MgCd2PClI2 (Pm)

This crystal was derived from Zn3AsClI2 (Pm; itself a constructed crystal) by replacing 33.3% of the Zn by Mg in an ordered pattern, then replacing Zn by Cd, then replacing As by P.

How was it computed?
Our DFT code relaxed the cell in r2SCAN, with our DFT code's soft PAW datasets, plane waves to 500 eV, Gaussian smearing of 0.02 eV. A copy was also relaxed with the hybrid HSE06 (VASP) and PBEsol (our DFT code).

Computing times, on virtual CPUs of a shared AMD EPYC server
Method | k-points | One run
r2SCAN (our DFT code) | 4×6×4 | 90 s on 1 CPU
PBEsol (our DFT code) | 4×6×4 | 71 s on 1 CPU
r2SCAN+SOC (our DFT code) | 4×6×4 | 88 s on 2 CPUs
DD-r2SCANH (VASP) | 2×4×2 | not given
HSE06 (VASP) | 2×4×2 | not given
One run is the wall time to compute the 7-atom cell from scratch, at fixed geometry with those k-points, plus any analysis of its bands, orbitals and charges, which differs between methods. One run of DD-r2SCANH (VASP) leaves out the run for its permittivity. Semilocal runs correct the energies, forces and stresses of HSE06 (VASP) for a coarse k-mesh, and a single run's time leaves them out.

Spin-orbit coupling is left out of the properties listed below, though the crystal holds I. The formation energy's elemental references include the I2 molecule and orthorhombic P. The HSE06 k-mesh is coarse, which can put its gap about 0.05 eV off.

Where are the atoms?
The crystal is monoclinic (Pm). Its primitive cell in JSON:
{"lattice_angstrom": [[7.3826, 0.0, -0.0328], [0.0, 4.3391, 0.0], [-0.0935, 0.0, 7.3422]], "species": ["Cl", "Mg", "Cd", "Cd", "P", "I", "I"], "fractional": [[0.1816, 0.5, 0.097], [0.0259, 0.0, 0.0213], [0.7087, 0.0, 0.4634], [0.5815, 0.5, 0.0307], [0.7075, 0.0, 0.1269], [0.0485, 0.0, 0.6461], [0.5074, 0.5, 0.6297]]}

What does the calculation predict?
Method | Band gap (eV) | Formation energy (eV/atom) | Volume per atom (Å³) | Mean static permittivity
r2SCAN | 1.96 | −0.923 | 33.60 | 7.8
HSE06 | 2.37 | −0.843 | 34.21 | n/a
PBEsol | 1.47 | −0.772 | 32.50 | 8.3

In r2SCAN the gap is direct. The hybrid DD-r2SCANH in the program VASP disagrees on the band gap, giving 3.16 eV. Local-orbital PBEsol in the program CP2K has no result, as it failed a test of convergence.

What is known of its stability?
At 0 K, r2SCAN finds no imaginary vibration at the zone centre.